Relaxed surfaces of PtTi15O32 (I-4m2)

Miller indices refer to the conventional cell with roughly a = 7.6 Å, c = 19.2 Å. A slab's termination, or an adsorbate's site, needn't be the most stable one. Unless it was free, the lattice is the bulk crystal's, which may come from another functional.

A (101) slab (64 O, 2 Pt and 30 Ti atoms), relaxed in r2SCAN+U with the first 48 atoms held:
96
Lattice="7.6024 0 0 -3.8012 10.2981 0 0 0 27.7098" pbc="T T F"
O 1.917 0.502 9.605
O 5.686 0.502 9.605
O 0 5.621 9.595
O 3.801 5.63 9.599
Ti 1.898 2.344 10.336
Ti 5.704 2.344 10.336
Ti 0 7.423 10.311
Pt 3.801 7.492 10.338
O 0 2.706 10.488
O 3.801 2.731 10.496
O -1.852 7.842 10.477
O 1.852 7.842 10.477
O 1.899 4.178 11.085
O 5.704 4.178 11.085
O 0 9.32 11.064
O 3.801 9.353 11.078
Ti 0 4.55 11.235
Ti -1.869 9.717 11.222
Ti 1.869 9.717 11.222
Ti 3.801 4.554 11.25
O 1.904 1.252 11.95
O 5.698 1.252 11.95
O 0 6.378 11.959
O 3.801 6.423 12.011
O 0 4.228 13.132
O 3.801 4.261 13.145
O -1.884 9.396 13.142
O 1.884 9.396 13.142
Ti 1.898 0.939 13.873
Ti 5.704 0.939 13.873
Ti 0 6.089 13.871
Ti 3.801 6.158 13.899
O 0 1.307 14.011
O 3.801 1.33 14.022
O -1.884 6.495 14.032
O 1.884 6.495 14.032
O 1.899 2.787 14.587
O 5.704 2.787 14.587
O 0 7.95 14.61
O 3.801 7.96 14.614
Ti 0 3.161 14.733
Ti 3.801 3.174 14.724
Ti -1.882 8.322 14.758
Ti 1.882 8.322 14.758
O 0 4.987 15.461
O 3.801 5.056 15.454
O -1.895 10.171 15.493
O 1.895 10.171 15.493
O 1.912 2.025 6.116
O 5.693 2.027 6.117
O 0.002 7.18 6.078
O 3.803 7.185 6.115
O 0 4.162 6.726
O 3.799 4.176 6.739
O -1.896 9.337 6.723
O 1.891 9.339 6.724
Ti 1.899 3.65 6.913
Ti 5.705 3.65 6.915
Ti -0.001 8.799 6.894
Ti 3.802 8.839 6.911
O 0.001 0.468 7.512
O 3.802 0.461 7.517
O -1.896 5.614 7.483
O 1.897 5.616 7.483
Ti -0.003 6 7.529
Ti 3.798 6.002 7.528
Ti 1.906 0.844 7.573
Ti 5.687 0.844 7.575
O -0.003 7.862 8.416
O 3.797 7.947 8.439
O 1.9 2.737 8.454
O 5.699 2.739 8.455
O 0.001 2.748 16.637
O -1.884 7.918 16.635
O 1.884 7.916 16.635
O 3.8 2.781 16.66
Ti -0.002 4.581 17.523
Pt 3.801 4.644 17.48
Ti -1.89 9.804 17.528
Ti 1.89 9.804 17.531
O 1.847 4.974 17.594
O 5.755 4.97 17.595
O -0.002 10.183 17.604
O 3.802 10.163 17.589
Ti -0.002 1.817 18.183
Ti -1.873 6.985 18.167
Ti 1.872 6.982 18.165
Ti 3.797 1.888 18.253
O 0 6.462 18.328
O 3.803 6.457 18.343
O 1.904 1.313 18.372
O 5.697 1.312 18.371
O -0.002 3.41 19
O -1.907 8.589 18.978
O 1.904 8.591 18.977
O 3.799 3.46 19.133

A (101) slab (64 O, 2 Pt and 30 Ti atoms), relaxed in r2SCAN+U with the first 28 atoms held:
96
Lattice="7.6024 0 0 -3.8012 10.2981 0 0 0 27.7098" pbc="T T F"
O 3.799 3.46 6.078
O -0.002 3.41 6.21
O -1.907 8.589 6.232
O 1.904 8.591 6.233
O 1.904 1.313 6.838
O 5.697 1.312 6.839
O 0 6.462 6.882
O 3.803 6.457 6.867
Ti -0.002 1.817 7.027
Ti 3.797 1.888 6.958
Ti -1.873 6.985 7.044
Ti 1.872 6.982 7.045
O 1.847 4.974 7.616
O 5.755 4.97 7.615
O -0.002 10.183 7.606
O 3.802 10.163 7.621
Ti -0.002 4.581 7.687
Pt 3.801 4.644 7.73
Ti -1.89 9.804 7.683
Ti 1.89 9.804 7.68
O 0.001 2.748 8.573
O 3.8 2.781 8.55
O -1.884 7.918 8.575
O 1.884 7.916 8.575
O 0 4.987 9.749
O -1.895 10.171 9.718
O 1.895 10.171 9.718
O 3.801 5.056 9.757
Ti -0.001 3.228 10.542
Ti -1.883 8.382 10.531
Ti 1.881 8.382 10.531
O 1.903 2.831 10.628
O 5.703 2.831 10.627
Ti 3.8 3.25 10.578
O 0.002 7.982 10.614
O 3.803 7.999 10.624
O 0.001 1.337 11.192
O 3.802 1.364 11.18
O -1.887 6.518 11.184
O 1.888 6.518 11.187
Ti 1.903 0.956 11.262
Ti 5.706 0.956 11.262
Ti 0.004 6.097 11.281
Ti 3.805 6.176 11.289
O 0.003 4.278 12.109
O 3.804 4.311 12.103
O -1.869 9.446 12.092
O 1.878 9.446 12.092
O 1.907 1.327 13.232
O 5.692 1.327 13.232
O -0.002 6.456 13.237
O 3.803 6.483 13.207
Ti 0 4.663 14.053
Ti 3.801 4.696 14.068
O 3.805 9.463 14.12
Ti -1.863 9.838 14.057
Ti 1.865 9.838 14.056
O 1.901 4.297 14.151
O 5.706 4.297 14.151
O 0.003 9.439 14.169
O 0.001 2.791 14.678
O 3.802 2.814 14.685
O -1.851 7.939 14.72
O 1.855 7.937 14.718
Ti 1.905 2.405 14.765
Ti 5.703 2.405 14.764
Ti 0.002 7.481 14.81
Pt 3.803 7.594 14.832
O 5.699 0.649 15.626
O 1.912 0.651 15.627
O 0.004 5.772 15.649
O 3.803 5.763 15.667
O 1.895 2.904 16.704
O 5.707 2.904 16.703
O 3.801 8.123 16.732
O 0.003 8.033 16.758
O 0.003 0.688 17.708
O 3.804 0.678 17.694
Ti 1.911 1.071 17.666
Ti 5.694 1.071 17.666
O -1.894 5.84 17.747
O 1.899 5.839 17.749
Ti 0.001 6.23 17.723
Ti 3.802 6.217 17.724
Ti 1.896 3.861 18.208
Ti 5.711 3.861 18.207
Ti 0.003 9.015 18.245
Ti 3.804 9.054 18.244
O 0.001 4.359 18.424
O 3.803 4.373 18.412
O -1.895 9.538 18.445
O 1.897 9.538 18.446
O 1.917 2.262 19.079
O 5.694 2.262 19.079
O 0.005 7.419 19.132
O 3.805 7.425 19.097

A (101) slab with H2O added as an adsorbate (2 H, 65 O, 2 Pt and 30 Ti atoms), relaxed in r2SCAN+U with the first 28 atoms held:
99
Lattice="7.6024 0 0 -3.8012 10.2981 0 0 0 27.7098" pbc="T T F"
O 1.912 2.025 6.116
O 5.693 2.027 6.116
O 0.002 7.18 6.078
O 3.803 7.185 6.115
O 0 4.162 6.726
O 3.799 4.176 6.739
O -1.896 9.337 6.722
O 1.891 9.339 6.724
Ti 1.899 3.65 6.913
Ti 5.705 3.65 6.915
Ti -0.001 8.799 6.894
Ti 3.802 8.839 6.911
O 0.001 0.468 7.512
O 3.802 0.461 7.516
O -1.896 5.614 7.482
O 1.897 5.616 7.483
Ti -0.003 6 7.529
Ti 3.798 6.002 7.527
Ti 1.906 0.844 7.572
Ti 5.687 0.844 7.574
O -0.003 7.862 8.416
O 3.797 7.947 8.438
O 1.9 2.737 8.453
O 5.699 2.739 8.455
O 1.917 0.502 9.605
O 5.686 0.502 9.605
O 0 5.621 9.595
O 3.801 5.63 9.599
Ti 1.901 2.258 10.411
Ti 5.704 2.284 10.42
Ti -0.006 7.365 10.39
Pt 3.8 7.475 10.374
O 0.001 2.662 10.5
O 3.798 2.692 10.498
O -1.854 7.816 10.484
O 1.849 7.812 10.492
O 5.704 4.148 11.069
O 1.898 4.154 11.078
O -0.001 9.3 11.07
O 3.799 9.338 11.094
Ti 0.003 4.526 11.165
Ti 3.794 4.545 11.156
Ti -1.868 9.704 11.219
Ti 1.859 9.717 11.17
O 1.907 1.209 11.978
O 5.69 1.216 11.977
O -0.022 6.336 11.979
O 3.819 6.381 12.016
O -0.01 4.163 13.099
O 3.814 4.201 13.106
O 1.883 9.341 13.126
O -1.885 9.325 13.154
Ti -0.005 5.987 13.926
Ti 3.807 6.078 13.914
Ti 1.897 0.783 13.965
Ti 5.714 0.841 13.97
O 0.002 1.206 14.022
O 3.802 1.224 14.041
O 1.883 6.415 14.001
O -1.893 6.371 14.095
O 1.905 2.709 14.547
O 5.703 2.713 14.577
Ti 0.018 3.107 14.635
Ti 3.786 3.11 14.585
O -0.007 7.866 14.587
O 3.798 7.873 14.606
Ti 1.87 8.268 14.653
Ti -1.886 8.233 14.82
O 0.059 4.856 15.467
O 3.717 4.913 15.463
O 1.911 10.048 15.529
O -1.907 10.059 15.548
O 0.025 2.603 16.591
O 3.791 2.618 16.616
O 1.848 7.81 16.582
O -1.874 7.829 16.681
Pt 3.79 4.493 17.412
O 5.744 4.802 17.408
Ti -0.047 4.444 17.484
O 1.839 4.796 17.612
Ti -1.917 9.529 17.579
Ti 1.941 9.618 17.563
O 3.811 9.998 17.638
O -0.002 10.084 17.596
Ti 3.778 1.611 18.105
Ti 0.015 1.695 18.131
Ti 1.848 6.806 18.063
O 3.76 6.332 18.177
O 5.693 1.166 18.343
O 0.002 6.295 18.268
O 1.926 1.224 18.377
Ti -1.902 6.707 18.494
O -0.088 3.268 18.977
O 1.897 8.405 18.954
O -1.89 8.455 19.053
O 3.888 3.428 19.156
H 4.595 3.83 19.69
O -2.002 5.748 20.081
H -1.193 5.476 20.527

A (101) slab with H2O added as an adsorbate (2 H, 65 O, 2 Pt and 30 Ti atoms), relaxed in r2SCAN+U with the first 28 atoms held:
99
Lattice="7.6024 0 0 -3.8012 10.2981 0 0 0 27.7098" pbc="T T F"
O 1.912 2.025 6.116
O 5.693 2.027 6.116
O 0.002 7.18 6.078
O 3.803 7.185 6.115
O 0 4.162 6.726
O 3.799 4.176 6.739
O -1.896 9.337 6.722
O 1.891 9.339 6.724
Ti 1.899 3.65 6.913
Ti 5.705 3.65 6.915
Ti -0.001 8.799 6.894
Ti 3.802 8.839 6.911
O 0.001 0.468 7.512
O 3.802 0.461 7.516
O -1.896 5.614 7.482
O 1.897 5.616 7.483
Ti -0.003 6 7.529
Ti 3.798 6.002 7.527
Ti 1.906 0.844 7.572
Ti 5.687 0.844 7.574
O -0.003 7.862 8.416
O 3.797 7.947 8.438
O 1.9 2.737 8.453
O 5.699 2.739 8.455
O 1.917 0.502 9.605
O 5.686 0.502 9.605
O 0 5.621 9.595
O 3.801 5.63 9.599
Ti 1.902 2.29 10.416
Ti 5.7 2.29 10.417
Ti -0.002 7.358 10.393
Pt 3.799 7.469 10.374
O -0.003 2.672 10.501
O 3.799 2.7 10.497
O -1.855 7.812 10.485
O 1.85 7.811 10.485
O -0.001 9.3 11.046
O 1.897 4.154 11.091
O 5.703 4.153 11.094
O 3.801 9.34 11.086
Ti -0.003 4.537 11.182
Ti 3.798 4.558 11.193
Ti -1.867 9.71 11.16
Ti 1.861 9.709 11.16
O 1.91 1.221 11.973
O 5.682 1.221 11.973
O -0.004 6.337 11.98
O 3.798 6.367 12.015
O 0.001 4.166 13.123
O -1.869 9.344 13.104
O 1.871 9.343 13.104
O 3.8 4.194 13.156
Ti 1.896 0.857 13.941
Ti 5.705 0.858 13.941
Ti 3.801 6.034 13.94
O -0.004 1.236 14.01
Ti 0 5.978 13.955
O -1.892 6.386 14.034
O 1.886 6.385 14.034
O 3.798 1.251 14.06
O 3.799 7.888 14.534
O 1.9 2.717 14.604
O 5.698 2.717 14.603
O -0.002 7.871 14.569
Ti -1.894 8.267 14.632
Ti 1.885 8.267 14.633
Ti -0.005 3.128 14.679
Ti 3.796 3.122 14.713
O -0.006 4.877 15.503
O 3.798 4.956 15.52
O -1.928 10.039 15.483
O 1.918 10.038 15.483
O -0.001 2.632 16.619
O -1.912 7.789 16.571
O 1.91 7.788 16.573
O 3.799 2.647 16.698
Pt 3.798 4.495 17.516
Ti -1.878 9.659 17.486
Ti 1.872 9.659 17.486
O -0.005 10.044 17.462
Ti -0.002 4.414 17.597
O 1.844 4.837 17.619
O 5.753 4.835 17.623
O 3.797 10.003 17.551
Ti -0.004 1.644 18.12
Ti -1.878 6.853 18.089
Ti 1.873 6.853 18.091
O 1.884 1.147 18.344
O 5.712 1.148 18.344
O -0.002 6.332 18.281
O 3.8 6.351 18.335
Ti 3.797 1.718 18.359
O -1.837 8.466 18.947
O 1.826 8.468 18.947
O -0.004 3.225 19.011
O 3.796 3.329 19.153
O 3.799 0.456 20.197
H -0.765 10.155 20.182
H 0.764 10.159 20.181

A (101) slab with H2O added as an adsorbate (2 H, 65 O, 2 Pt and 30 Ti atoms), relaxed in r2SCAN+U with the first 28 atoms held:
99
Lattice="7.6024 0 0 -3.8012 10.2981 0 0 0 27.7098" pbc="T T F"
O 3.799 3.46 6.078
O -0.002 3.41 6.21
O -1.907 8.589 6.232
O 1.904 8.591 6.233
O 1.904 1.313 6.838
O 5.697 1.312 6.839
O 0 6.462 6.882
O 3.803 6.457 6.867
Ti -0.002 1.817 7.027
Ti 3.797 1.888 6.958
Ti -1.873 6.985 7.044
Ti 1.872 6.982 7.045
O 1.847 4.974 7.616
O 5.755 4.97 7.615
O -0.002 10.183 7.606
O 3.802 10.163 7.621
Ti -0.002 4.581 7.687
Pt 3.801 4.644 7.73
Ti -1.89 9.804 7.683
Ti 1.89 9.804 7.68
O 0.001 2.748 8.573
O 3.8 2.781 8.55
O -1.884 7.918 8.575
O 1.884 7.916 8.575
O 0 4.987 9.749
O -1.895 10.171 9.718
O 1.895 10.171 9.718
O 3.801 5.056 9.757
Ti -0.001 3.24 10.538
Ti -1.881 8.375 10.526
Ti 1.879 8.376 10.525
O 1.902 2.835 10.628
O 5.704 2.835 10.627
Ti 3.8 3.252 10.577
O 0.002 7.979 10.613
O 3.803 7.994 10.623
O 0.001 1.338 11.188
O 3.802 1.366 11.168
O -1.885 6.517 11.195
O 1.886 6.517 11.196
Ti 1.901 0.963 11.255
Ti 5.708 0.963 11.255
Ti 0.004 6.097 11.309
Ti 3.805 6.172 11.297
O 0.004 4.284 12.113
O 3.804 4.307 12.104
O -1.866 9.439 12.088
O 1.874 9.439 12.088
O 1.915 1.318 13.216
O 5.684 1.318 13.216
O 3.802 6.477 13.213
O -0.001 6.462 13.273
Ti -1.861 9.81 14.031
Ti 1.863 9.81 14.03
Ti 0.001 4.684 14.06
Ti 3.802 4.69 14.076
O 3.805 9.431 14.109
O 1.901 4.298 14.153
O 5.707 4.298 14.152
O 0.003 9.425 14.188
O 0.001 2.783 14.647
Ti 1.898 2.403 14.74
Ti 5.711 2.403 14.74
O 3.802 2.808 14.679
O -1.85 7.928 14.743
O 1.853 7.928 14.743
Pt 3.803 7.575 14.849
Ti 0.002 7.48 14.907
O 1.886 0.639 15.593
O 5.727 0.639 15.592
O 3.805 5.743 15.686
O 0.004 5.751 15.682
O 1.874 2.876 16.69
O 5.73 2.875 16.69
O 3.803 8.083 16.747
O 0 7.995 16.854
O 3.806 0.598 17.557
Ti 1.922 1.003 17.581
Ti 5.686 1.004 17.581
O 0.004 0.642 17.664
Ti 3.804 6.165 17.748
O -1.889 5.779 17.789
O 1.895 5.779 17.789
Ti 0.003 6.211 17.769
Ti 1.89 3.793 18.217
Ti 5.717 3.793 18.217
Ti 3.806 9.019 18.251
O 3.804 4.315 18.419
Ti 0.005 9.002 18.422
O 0.002 4.282 18.46
O -1.908 9.515 18.456
O 1.915 9.514 18.456
O 1.986 2.163 19.059
O 5.629 2.163 19.058
O 3.807 7.386 19.109
O 0.006 7.358 19.21
H 3.045 0.576 20.255
H 4.568 0.567 20.264
O 0.002 10.269 20.293

A (101) slab with H2O added as an adsorbate (2 H, 65 O, 2 Pt and 30 Ti atoms), relaxed in r2SCAN+U with the first 28 atoms held:
99
Lattice="7.6024 0 0 -3.8012 10.2981 0 0 0 27.7098" pbc="T T F"
O 3.799 3.46 6.078
O -0.002 3.41 6.21
O -1.907 8.589 6.232
O 1.904 8.591 6.233
O 1.904 1.313 6.838
O 5.697 1.312 6.839
O 0 6.462 6.882
O 3.803 6.457 6.867
Ti -0.002 1.817 7.027
Ti 3.797 1.888 6.958
Ti -1.873 6.985 7.044
Ti 1.872 6.982 7.045
O 1.847 4.974 7.616
O 5.755 4.97 7.615
O -0.002 10.183 7.606
O 3.802 10.163 7.621
Ti -0.002 4.581 7.687
Pt 3.801 4.644 7.73
Ti -1.89 9.804 7.683
Ti 1.89 9.804 7.68
O 0.001 2.748 8.573
O 3.8 2.781 8.55
O -1.884 7.918 8.575
O 1.884 7.916 8.575
O 0 4.987 9.749
O -1.895 10.171 9.718
O 1.895 10.171 9.718
O 3.801 5.056 9.757
Ti -0.002 3.221 10.537
Ti -1.881 8.383 10.531
Ti 1.881 8.393 10.528
O 1.904 2.826 10.628
O 5.702 2.825 10.624
Ti 3.802 3.242 10.569
O 0.003 7.986 10.614
O 3.801 8.004 10.625
O 0 1.335 11.203
O 3.802 1.362 11.192
O -1.887 6.52 11.171
O 1.888 6.519 11.183
Ti 1.902 0.951 11.27
Ti 5.706 0.956 11.288
Ti 0.004 6.102 11.273
Ti 3.802 6.184 11.281
O -0.004 4.268 12.104
O 3.813 4.301 12.098
O -1.869 9.443 12.093
O 1.878 9.453 12.095
O 1.906 1.321 13.246
O -0.013 6.445 13.22
O 3.814 6.47 13.192
O 5.694 1.335 13.268
Ti -0.004 4.637 14.031
Ti 3.804 4.662 14.037
O 1.9 4.261 14.126
O 3.804 9.463 14.114
Ti -1.863 9.83 14.066
Ti 1.869 9.858 14.064
O 5.706 4.279 14.17
O 0.005 9.436 14.167
O -0.002 2.786 14.719
O 3.804 2.806 14.724
O -1.85 7.93 14.719
O 1.856 7.927 14.681
Ti 1.904 2.392 14.784
Ti 0.012 7.483 14.778
Pt 3.798 7.589 14.809
Ti 5.703 2.404 14.861
O 1.911 0.624 15.641
O 0.035 5.762 15.615
O 3.774 5.756 15.624
O 5.701 0.626 15.658
O 1.896 2.863 16.719
O 0.029 8.007 16.739
O 3.774 8.113 16.711
O 5.704 2.864 16.8
O -1.892 5.76 17.597
Ti 3.81 6.145 17.639
Ti -0.01 6.161 17.629
O 0 0.63 17.748
O 3.808 0.619 17.73
Ti 1.914 1.018 17.687
Ti 5.695 1.047 17.706
O 1.9 5.79 17.699
Ti 1.897 3.823 18.217
Ti 3.797 8.988 18.246
Ti 0.009 8.944 18.25
Ti 5.713 3.839 18.384
O 0.017 4.333 18.441
O 3.789 4.348 18.427
O -1.894 9.479 18.447
O 1.897 9.462 18.48
O 1.92 2.219 19.092
O -0.063 7.315 19.103
O 3.872 7.32 19.066
O 5.695 2.192 19.154
O 5.703 5.035 20.311
H -1.131 5.626 20.315
H 4.948 5.644 20.302

A (101) slab with H2O added as an adsorbate (2 H, 65 O, 2 Pt and 30 Ti atoms), relaxed in r2SCAN+U with the first 28 atoms held:
99
Lattice="7.6024 0 0 -3.8012 10.2981 0 0 0 27.7098" pbc="T T F"
O 1.912 2.025 6.116
O 5.693 2.027 6.116
O 0.002 7.18 6.078
O 3.803 7.185 6.115
O 0 4.162 6.726
O 3.799 4.176 6.739
O -1.896 9.337 6.722
O 1.891 9.339 6.724
Ti 1.899 3.65 6.913
Ti 5.705 3.65 6.915
Ti -0.001 8.799 6.894
Ti 3.802 8.839 6.911
O 0.001 0.468 7.512
O 3.802 0.461 7.516
O -1.896 5.614 7.482
O 1.897 5.616 7.483
Ti -0.003 6 7.529
Ti 3.798 6.002 7.527
Ti 1.906 0.844 7.572
Ti 5.687 0.844 7.574
O -0.003 7.862 8.416
O 3.797 7.947 8.438
O 1.9 2.737 8.453
O 5.699 2.739 8.455
O 1.917 0.502 9.605
O 5.686 0.502 9.605
O 0 5.621 9.595
O 3.801 5.63 9.599
Ti 1.9 2.267 10.417
Ti 5.702 2.28 10.421
Ti -0.004 7.364 10.391
Pt 3.8 7.474 10.374
O 0 2.66 10.501
O 3.796 2.687 10.501
O -1.854 7.817 10.484
O 1.848 7.813 10.493
O 5.704 4.148 11.064
O 1.896 4.151 11.077
O -0.002 9.302 11.072
O 3.801 9.338 11.097
Ti -0.001 4.526 11.164
Ti 3.797 4.547 11.158
Ti -1.868 9.711 11.198
Ti 1.86 9.718 11.175
O 1.901 1.203 11.982
O 5.691 1.214 11.979
O -0.021 6.335 11.976
O 3.818 6.377 12.012
O -0.015 4.161 13.095
O 3.815 4.2 13.098
O 1.882 9.339 13.133
O -1.885 9.32 13.158
Ti -0.003 5.984 13.926
Ti 3.8 6.07 13.919
Ti 1.897 0.797 13.977
Ti 5.706 0.831 13.98
O -0.001 1.194 14.039
O 3.798 1.222 14.04
O 1.881 6.416 13.996
O -1.893 6.377 14.081
O 1.902 2.707 14.532
O 5.701 2.713 14.569
Ti 0.01 3.106 14.634
Ti 3.79 3.118 14.59
O -0.009 7.863 14.594
O 3.798 7.876 14.606
Ti 1.872 8.266 14.668
Ti -1.888 8.248 14.757
O 3.719 4.922 15.45
O 0.063 4.853 15.461
O 1.886 10.041 15.538
O -1.897 10.039 15.557
O 0.03 2.598 16.585
O 3.78 2.617 16.59
O 1.854 7.787 16.591
O -1.879 7.791 16.676
Pt 3.787 4.468 17.424
O 5.744 4.794 17.385
Ti -0.039 4.415 17.486
O 1.836 4.785 17.624
Ti -1.894 9.595 17.605
Ti 1.885 9.62 17.587
O 3.798 9.992 17.644
O -0.014 10.03 17.671
Ti 0.001 1.667 18.118
Ti 1.854 6.798 18.076
Ti 3.793 1.747 18.178
O 3.774 6.299 18.236
O 5.691 1.165 18.32
O -0.012 6.275 18.289
Ti -1.896 6.779 18.258
O 1.9 1.192 18.355
O -0.103 3.262 18.974
O -1.916 8.402 19.039
O 1.894 8.381 18.971
O 3.886 3.336 19.113
H 4.915 4.795 19.967
O -2.004 5.487 20.085
H -1.188 4.977 20.186

A (101) slab with H2O added as an adsorbate (2 H, 65 O, 2 Pt and 30 Ti atoms), relaxed in r2SCAN+U with the first 28 atoms held:
99
Lattice="7.6024 0 0 -3.8012 10.2981 0 0 0 27.7098" pbc="T T F"
O 3.799 3.46 6.078
O -0.002 3.41 6.21
O -1.907 8.589 6.232
O 1.904 8.591 6.233
O 1.904 1.313 6.838
O 5.697 1.312 6.839
O 0 6.462 6.882
O 3.803 6.457 6.867
Ti -0.002 1.817 7.027
Ti 3.797 1.888 6.958
Ti -1.873 6.985 7.044
Ti 1.872 6.982 7.045
O 1.847 4.974 7.616
O 5.755 4.97 7.615
O -0.002 10.183 7.606
O 3.802 10.163 7.621
Ti -0.002 4.581 7.687
Pt 3.801 4.644 7.73
Ti -1.89 9.804 7.683
Ti 1.89 9.804 7.68
O 0.001 2.748 8.573
O 3.8 2.781 8.55
O -1.884 7.918 8.575
O 1.884 7.916 8.575
O 0 4.987 9.749
O -1.895 10.171 9.718
O 1.895 10.171 9.718
O 3.801 5.056 9.757
Ti 0 3.23 10.541
Ti -1.886 8.375 10.526
Ti 1.883 8.375 10.525
O 1.905 2.836 10.629
O 5.701 2.836 10.629
Ti 3.8 3.26 10.579
O 0.002 7.979 10.616
O 3.803 7.992 10.618
O 0.001 1.339 11.178
O 3.802 1.366 11.178
O -1.887 6.516 11.196
O 1.889 6.516 11.197
Ti 1.903 0.962 11.256
Ti 5.706 0.963 11.255
Ti 0.004 6.094 11.29
Ti 3.805 6.173 11.311
O 0.004 4.276 12.11
O 3.804 4.322 12.105
O -1.884 9.437 12.089
O 1.892 9.437 12.089
O 1.896 1.317 13.215
O 5.703 1.317 13.215
O 3.802 6.503 13.236
O -0.001 6.451 13.25
Ti -1.864 9.808 14.033
Ti 1.866 9.808 14.031
O 1.902 4.298 14.149
O 5.706 4.297 14.148
Ti 0.001 4.659 14.06
Ti 3.802 4.715 14.086
O 0.003 9.405 14.141
O 3.805 9.447 14.159
O 3.803 2.811 14.648
Ti 1.912 2.403 14.737
Ti 5.698 2.403 14.737
O 0.001 2.783 14.673
Ti 0.002 7.467 14.833
O -1.851 7.936 14.76
O 1.855 7.934 14.76
Pt 3.803 7.589 14.904
O 1.948 0.64 15.59
O 5.665 0.64 15.589
O 0.004 5.748 15.663
O 3.804 5.739 15.698
O 1.925 2.877 16.686
O 5.679 2.876 16.686
O 0.001 7.992 16.775
O 3.803 8.059 16.839
O 0.004 0.602 17.55
Ti 1.901 1.003 17.578
Ti 5.704 1.002 17.577
O 3.805 0.635 17.652
Ti 0.002 6.182 17.747
O -1.898 5.782 17.79
O 1.904 5.783 17.79
Ti 3.804 6.205 17.769
Ti 1.905 3.795 18.212
Ti 5.703 3.794 18.211
Ti 0.004 8.981 18.254
O 0.002 4.303 18.422
O 3.803 4.298 18.444
Ti 3.806 9.044 18.415
O -1.877 9.517 18.454
O 1.882 9.517 18.454
O 1.84 2.163 19.055
O 5.773 2.162 19.055
O 0.004 7.381 19.146
O 3.806 7.373 19.175
H 0.767 0.6 20.241
H 6.845 0.607 20.233
O 0.002 0.002 20.273

A (101) slab with NH3 added as an adsorbate (3 H, 1 N, 64 O, 2 Pt and 30 Ti atoms), relaxed in r2SCAN+U with the first 28 atoms held:
100
Lattice="7.6024 0 0 -3.8012 10.2981 0 0 0 27.7098" pbc="T T F"
O 3.799 3.46 6.078
O -0.002 3.41 6.21
O -1.907 8.589 6.232
O 1.904 8.591 6.233
O 1.904 1.313 6.838
O 5.697 1.312 6.839
O 0 6.462 6.882
O 3.803 6.457 6.867
Ti -0.002 1.817 7.027
Ti 3.797 1.888 6.958
Ti -1.873 6.985 7.044
Ti 1.872 6.982 7.045
O 1.847 4.974 7.616
O 5.755 4.97 7.615
O -0.002 10.183 7.606
O 3.802 10.163 7.621
Ti -0.002 4.581 7.687
Pt 3.801 4.644 7.73
Ti -1.89 9.804 7.683
Ti 1.89 9.804 7.68
O 0.001 2.748 8.573
O 3.8 2.781 8.55
O -1.884 7.918 8.575
O 1.884 7.916 8.575
O 0 4.987 9.749
O -1.895 10.171 9.718
O 1.895 10.171 9.718
O 3.801 5.056 9.757
Ti 0 3.228 10.542
Ti -1.885 8.378 10.529
Ti 1.884 8.378 10.527
O 1.904 2.833 10.63
O 5.702 2.833 10.629
Ti 3.8 3.259 10.578
O 0.002 7.982 10.615
O 3.803 7.996 10.62
O 0.001 1.338 11.184
O 3.802 1.364 11.179
O -1.887 6.518 11.192
O 1.888 6.518 11.19
Ti 1.904 0.96 11.259
Ti 5.705 0.961 11.258
Ti 0.004 6.095 11.284
Ti 3.805 6.174 11.307
O 0.004 4.277 12.108
O 3.804 4.32 12.103
O -1.881 9.441 12.092
O 1.889 9.44 12.092
O 1.9 1.32 13.221
O 5.699 1.321 13.22
O 0.002 6.455 13.241
O 3.799 6.502 13.225
Ti -1.865 9.821 14.046
Ti 1.867 9.819 14.041
O 1.902 4.3 14.148
O 5.705 4.301 14.144
Ti 0.002 4.661 14.056
Ti 3.801 4.716 14.08
O 0.003 9.421 14.153
O 3.804 9.455 14.155
Ti 1.911 2.406 14.744
Ti 5.698 2.41 14.741
O 0.001 2.788 14.669
O 3.801 2.814 14.657
O -1.851 7.938 14.744
Ti 0.002 7.473 14.817
O 1.855 7.94 14.752
Pt 3.804 7.593 14.89
O 1.927 0.652 15.607
O 5.681 0.651 15.602
O 3.806 5.747 15.687
O 0.004 5.757 15.655
O 1.912 2.899 16.686
O 5.689 2.898 16.684
O -0.007 8.004 16.756
O 3.811 8.077 16.816
O 0.003 0.647 17.634
Ti 1.903 1.048 17.615
Ti 5.693 1.038 17.597
O 3.802 0.673 17.663
Ti 0.003 6.209 17.735
O -1.894 5.815 17.78
O 1.904 5.821 17.777
Ti 3.806 6.236 17.755
Ti 1.91 3.839 18.198
Ti 5.705 3.83 18.201
Ti -0.005 9.005 18.223
O 0.004 4.336 18.421
O 3.806 4.339 18.431
Ti 3.802 9.074 18.394
O -1.873 9.537 18.441
O 1.872 9.527 18.413
O 1.883 2.225 19.063
O 5.743 2.211 19.062
O 0.003 7.416 19.136
O 3.804 7.394 19.168
H 6.938 0.633 20.326
N 3.74 10.114 20.407
H 0.857 0.15 20.676
H 3.384 9.519 21.145
